Relaxed surfaces of Zn2SnO4 (P4122)

Miller indices refer to the conventional cell with roughly a = 6.1 Å, c = 8.7 Å. A slab's termination, or an adsorbate's site, needn't be the most stable one. Unless it was free, the lattice is the bulk crystal's, which may come from another functional.

A (210) slab (64 O, 16 Sn and 32 Zn atoms), relaxed in r2SCAN+rVV10:
112
Lattice="8.5954 0 0 0 13.6819 0 0 0 26.4609" pbc="T T F"
O 6.186 12.306 7.118
Zn 6.424 0.446 7.501
O 4.516 0.916 7.747
O 8.179 1.073 7.948
O 6.264 3.313 8.222
O 6.24 9.539 8.424
Sn 4.391 2.703 8.591
O 2.349 2.893 8.568
Zn 4.368 9.541 8.585
Zn 8.159 2.884 8.739
Zn 3.633 13.266 8.77
O 0.142 4.784 8.922
Sn 6.486 11.52 8.851
O 8.527 11.722 9.116
O 4.172 4.715 9.156
Zn 6.224 4.963 9.177
O 4.23 11.457 9.176
Sn 2.121 4.786 9.297
Sn 8.559 0.051 9.654
O 2.009 6.749 9.656
Zn 0.05 6.708 9.795
O 6.495 13.438 9.8
O 6.619 6.718 9.87
O 2.085 13.661 9.901
Zn 6.474 8.743 10.215
Zn 0.732 10.461 10.27
O 4.159 8.92 10.392
O 0.129 1.923 10.469
O 4.259 2.051 10.51
O 8.537 8.744 10.473
Zn 2.147 2.085 10.592
O 6.329 10.827 10.945
Zn 3.102 7.431 11.128
Zn 5.43 0.614 11.199
O 2.211 4.093 11.204
O 6.226 4.242 11.232
Sn 4.287 10.832 11.204
O 2.216 11.03 11.327
Zn 4.222 3.918 11.373
O 0.088 13.067 11.714
O 4.197 12.828 11.84
Sn 6.381 6.14 11.857
O 8.471 6.258 11.884
Sn 2.136 13.049 11.939
O 4.303 6.103 12.013
Zn 8.574 1.523 12.418
O 6.472 8.142 12.358
Zn 7.433 11.675 12.439
O 2.076 1.306 12.53
Sn 8.546 8.268 12.468
O 6.517 1.372 12.629
Zn 1.037 4.799 12.592
O 2.009 8.194 12.629
Zn 6.438 3.352 13.035
O 0.017 10.198 13.085
O 4.209 10.292 13.148
O 8.506 3.39 13.313
O 4.315 3.484 13.376
Zn 2.14 10.33 13.426
O 6.306 5.488 13.832
O 2.22 12.31 13.832
Zn 5.335 8.883 13.869
O 6.374 12.376 13.931
Zn 3.135 2.007 14.022
Sn 4.249 5.414 13.993
Zn 4.277 12.158 14.043
O 2.174 5.54 14.103
O 0.005 7.579 14.448
Sn 6.434 0.632 14.522
O 8.495 0.854 14.621
O 4.173 7.424 14.577
Sn 2.083 7.542 14.604
O 4.386 0.615 14.747
O 6.514 2.652 15.134
Zn 8.519 9.764 15.088
O 1.929 9.44 15.229
Sn 8.585 2.85 15.257
Zn 7.4 6.251 15.333
O 6.508 9.589 15.257
Zn 1.132 13.068 15.262
O 2.032 2.855 15.516
Zn 6.444 11.597 15.869
O 4.239 4.938 15.988
O 8.557 11.631 15.951
O 4.427 11.759 15.992
O 8.457 4.762 16.069
Zn 5.03 3.221 16.191
Zn 2.176 4.939 16.246
O 6.382 0.021 16.56
O 2.322 6.964 16.591
O 2.197 0.244 16.661
Zn 4.348 6.974 16.666
O 6.307 6.933 16.805
Sn 4.261 13.631 16.807
Sn 6.419 8.896 17.164
O 4.23 1.959 17.344
O 8.528 2.225 17.284
Zn 1.926 8.719 17.284
O 8.469 8.967 17.305
O 4.44 8.898 17.539
Sn 2.188 2.162 17.609
Zn 7.93 0.416 17.691
Zn 3.862 10.798 17.722
Zn 0.07 4.141 17.876
O 6.647 10.789 17.893
Sn 0.093 10.979 17.87
O 1.942 4.143 18.037
O 1.966 10.369 18.239
O 3.881 12.609 18.513
O 0.219 12.766 18.714
Zn 2.127 13.236 18.96
O 1.889 1.376 19.343

A (001) slab (96 O, 24 Sn and 48 Zn atoms), relaxed in r2SCAN+rVV10 with the first 62 atoms held:
168
Lattice="8.6532 0 0 0 8.6532 0 0 0 40.0662" pbc="T T F"
O 7.503 3.374 14.743
O 3.177 7.7 14.743
Zn 6.455 0 15.735
Zn 2.128 4.327 15.735
O 3.177 0.953 16.728
O 7.503 5.28 16.728
Zn 0.974 0.974 16.81
Sn 7.5 3.173 16.81
O 5.472 3.263 16.756
Zn 5.301 5.301 16.81
Sn 3.173 7.5 16.81
O 1.146 7.59 16.756
O 7.59 1.146 16.864
O 0.953 3.177 16.892
O 3.263 5.472 16.864
O 5.28 7.503 16.892
Zn 4.327 2.128 17.884
Zn 0 6.455 17.884
O 1.063 1.146 18.905
O 7.7 3.177 18.876
O 5.39 5.472 18.905
O 3.374 7.503 18.876
O 5.476 0.953 19.041
Zn 7.679 0.974 18.959
Sn 1.153 3.173 18.959
O 3.181 3.263 19.012
O 1.15 5.28 19.041
Zn 3.353 5.301 18.959
Sn 5.48 7.5 18.959
O 7.508 7.59 19.012
Zn 2.198 0 20.033
Zn 6.525 4.327 20.033
O 1.15 3.374 21.025
O 5.476 7.7 21.025
O 7.508 1.063 21.054
Sn 5.48 1.153 21.108
Zn 3.353 3.353 21.108
O 3.181 5.39 21.054
Sn 1.153 5.48 21.108
Zn 7.679 7.679 21.108
O 3.374 1.15 21.19
O 5.39 3.181 21.161
O 7.7 5.476 21.19
O 1.063 7.508 21.161
Zn 0 2.198 22.182
Zn 4.327 6.525 22.182
O 5.28 1.15 23.174
O 3.263 3.181 23.203
O 0.953 5.476 23.174
O 7.59 7.508 23.203
O 1.146 1.063 23.31
Sn 3.173 1.153 23.256
Zn 5.301 3.353 23.256
O 7.503 3.374 23.339
O 5.472 5.39 23.31
Sn 7.5 5.48 23.256
Zn 0.974 7.679 23.256
O 3.177 7.7 23.339
Zn 6.455 0 24.331
Zn 2.128 4.327 24.331
O 3.177 0.953 25.323
O 7.503 5.28 25.323
O 7.772 1.344 7.646
Zn 6.461 0.186 7.866
O 3.121 0.895 8.078
O 7.35 5.266 8.108
Zn 1.098 1.043 8.203
O 5.52 3.187 8.17
O 3.454 5.638 8.248
O 1.094 7.669 8.179
O 0.886 3.108 8.323
Sn 7.51 3.283 8.277
Zn 5.344 5.191 8.286
Sn 3.077 7.575 8.341
O 5.275 7.582 8.31
Zn 8.604 6.411 9.131
Zn 4.245 2.099 9.167
O 7.678 3.088 10.334
Sn 1.17 3.188 10.327
Zn 3.345 5.283 10.286
O 7.494 7.657 10.316
O 5.514 0.946 10.43
O 1.058 1.148 10.351
O 3.197 3.259 10.391
O 1.127 5.289 10.411
O 5.395 5.469 10.385
O 3.383 7.526 10.374
Sn 5.468 7.476 10.422
Zn 7.756 0.995 10.56
Zn 2.183 0.011 11.479
Zn 6.53 4.3 11.461
O 1.148 3.381 12.408
O 3.173 5.392 12.437
Sn 5.465 1.16 12.514
Zn 3.35 3.367 12.495
Sn 1.149 5.485 12.482
O 5.498 7.704 12.469
Zn 7.659 7.659 12.547
O 7.498 1.046 12.55
O 3.373 1.158 12.602
O 5.381 3.178 12.584
O 7.694 5.489 12.588
O 1.032 7.511 12.571
Zn 0.028 2.223 13.604
Zn 4.311 6.506 13.59
O 5.274 1.149 14.584
O 3.258 3.185 14.605
O 0.955 5.47 14.562
O 7.594 7.498 14.632
O 1.152 1.06 14.717
Sn 3.178 1.157 14.668
Zn 5.291 3.355 14.667
O 5.475 5.386 14.713
Sn 7.506 5.473 14.663
Zn 0.977 7.671 14.665
O 5.479 3.267 25.349
Zn 0.964 0.972 25.399
Sn 7.504 3.17 25.398
Zn 5.303 5.308 25.402
O 3.268 5.481 25.434
Sn 3.18 7.506 25.403
O 1.148 7.594 25.353
O 7.584 1.141 25.461
O 0.948 3.177 25.482
O 5.281 7.51 25.504
Zn 4.354 2.104 26.462
Zn 8.637 6.474 26.476
O 1.055 1.149 27.483
O 7.7 3.169 27.464
O 3.172 3.281 27.516
Zn 3.332 5.32 27.52
O 5.358 5.469 27.495
O 3.367 7.491 27.479
Zn 7.676 0.96 27.571
Sn 1.139 3.167 27.552
O 1.171 5.276 27.597
Sn 5.475 7.495 27.585
O 7.5 7.587 27.629
O 5.475 0.946 27.658
Zn 2.203 0.027 28.606
Zn 6.51 4.315 28.587
Zn 3.43 3.331 29.506
O 1.188 3.381 29.637
Sn 1.141 5.503 29.644
Sn 5.497 1.139 29.739
O 7.523 1.068 29.675
O 3.351 1.238 29.732
O 5.385 3.179 29.715
O 3.167 5.323 29.75
O 7.709 5.454 29.692
O 1.068 7.511 29.681
O 5.454 7.691 29.655
Zn 7.671 7.697 29.78
Zn 8.572 2.228 30.899
Zn 4.277 6.569 30.935
O 5.213 1.219 31.743
Sn 7.404 5.405 31.726
Sn 3.183 1.043 31.789
O 0.948 5.398 31.756
O 7.78 7.342 31.819
Zn 1.017 7.789 31.78
O 1.193 1.14 31.896
Zn 5.424 3.283 31.863
O 5.421 5.31 31.887
O 7.448 3.432 31.988
O 3.024 7.714 31.958
Zn 2.134 4.141 32.2
O 3.445 2.982 32.42

A (110) slab (80 O, 20 Sn and 40 Zn atoms), relaxed in r2SCAN+rVV10 with the first 56 atoms held:
140
Lattice="8.5954 0 0 0 8.6532 0 0 0 35.913" pbc="T T F"
Zn 3.223 0 13.665
O 6.529 0.953 14.643
Sn 0 1.153 14.64
O 4.244 3.263 14.648
O 2.203 5.39 14.648
Sn 6.447 7.5 14.64
O 8.513 7.7 14.643
O 0.054 3.181 14.73
O 6.393 5.472 14.73
O 2.067 1.15 14.84
Zn 2.149 3.353 14.819
Zn 4.298 5.301 14.819
O 4.38 7.503 14.84
Zn 5.372 2.128 15.793
Zn 1.074 6.525 15.793
O 0.082 1.15 16.746
O 6.364 7.503 16.746
Zn 0 3.353 16.767
Zn 6.447 5.301 16.767
O 4.216 0.953 16.943
Sn 2.149 1.153 16.946
O 2.095 3.181 16.856
O 6.5 3.263 16.939
O 8.542 5.39 16.939
O 4.351 5.472 16.856
Sn 4.298 7.5 16.946
O 2.231 7.7 16.943
Zn 7.521 0 17.921
Zn 3.223 4.327 17.992
O 2.203 1.063 18.974
Sn 6.447 3.173 18.967
O 8.513 3.374 18.97
O 6.529 5.28 18.97
Sn 0 5.48 18.967
O 4.244 7.59 18.974
Zn 4.298 0.974 19.146
O 6.393 1.146 19.057
O 0.054 7.508 19.057
Zn 2.149 7.679 19.146
O 4.38 3.177 19.167
O 2.067 5.476 19.167
Zn 1.074 2.198 20.12
Zn 5.372 6.455 20.12
Zn 6.447 0.974 21.094
O 6.364 3.177 21.073
O 0.082 5.476 21.073
Zn 0 7.679 21.094
O 4.351 1.146 21.183
O 2.095 7.508 21.183
O 8.542 1.063 21.265
Sn 4.298 3.173 21.273
O 2.231 3.374 21.27
O 4.216 5.28 21.27
Sn 2.149 5.48 21.273
O 6.5 7.59 21.265
Zn 7.521 4.327 22.248
O 4.049 0.789 7.703
Zn 5.338 1.999 7.872
O 0.079 1.239 8.121
O 6.27 7.519 8.101
O 2.159 3.078 8.152
Zn 0.122 3.251 8.21
O 4.422 5.452 8.15
Zn 6.44 5.481 8.197
O 6.481 3.293 8.283
O 8.383 5.176 8.271
Sn 2.05 1.101 8.362
Sn 4.298 7.423 8.362
O 2.287 7.727 8.371
Zn 7.529 8.624 9.135
Zn 3.226 4.318 9.22
Sn 0.026 5.475 10.239
O 6.314 1.171 10.307
O 2.285 1.07 10.377
Sn 6.474 3.215 10.366
O 8.523 3.348 10.392
O 6.534 5.285 10.39
O 0.042 7.505 10.365
O 4.256 7.614 10.376
O 4.394 3.171 10.502
O 2.084 5.447 10.485
Zn 2.133 7.646 10.469
Zn 4.281 0.929 10.656
Zn 1.101 2.191 11.495
Zn 5.388 6.459 11.496
Zn 6.473 0.986 12.431
O 6.371 3.164 12.45
O 0.09 5.487 12.389
Zn 8.59 7.664 12.41
O 2.099 7.509 12.515
O 8.54 1.051 12.605
O 4.383 1.163 12.604
Sn 4.303 3.195 12.625
O 2.242 3.374 12.629
O 4.213 5.287 12.622
Sn 2.143 5.48 12.608
O 6.504 7.615 12.614
Zn 7.547 4.348 13.592
Zn 3.249 8.632 22.321
O 6.54 0.952 23.284
Sn 0.005 1.131 23.288
O 0.085 3.163 23.309
O 4.242 3.275 23.308
O 2.206 5.365 23.299
Sn 6.44 7.5 23.305
O 8.511 7.692 23.292
O 6.396 5.47 23.398
O 2.074 1.163 23.463
Zn 2.175 3.341 23.482
Zn 4.292 5.316 23.503
O 4.387 7.492 23.524
Zn 5.398 2.136 24.418
Zn 1.09 6.521 24.417
Zn 8.578 3.398 25.257
O 0.097 1.156 25.411
Zn 6.431 5.334 25.444
O 6.382 7.533 25.428
O 4.225 0.979 25.521
Sn 2.177 1.111 25.547
O 6.583 3.256 25.536
O 8.554 5.366 25.537
O 4.34 5.475 25.548
O 2.237 7.695 25.523
O 2.016 3.156 25.606
Sn 4.324 7.504 25.674
Zn 7.523 0.009 26.693
Zn 3.231 4.356 26.778
O 6.584 5.252 27.542
O 2.183 1.034 27.631
Sn 6.348 3.226 27.551
Sn 0.001 5.557 27.551
O 4.085 7.804 27.642
Zn 4.42 1.075 27.703
Zn 2.142 7.499 27.716
O 6.456 1.248 27.761
O 4.377 3.087 27.792
O 1.973 5.461 27.812
O 0.124 7.528 27.763
Zn 1.041 2.327 28.042
O 8.347 3.538 28.211
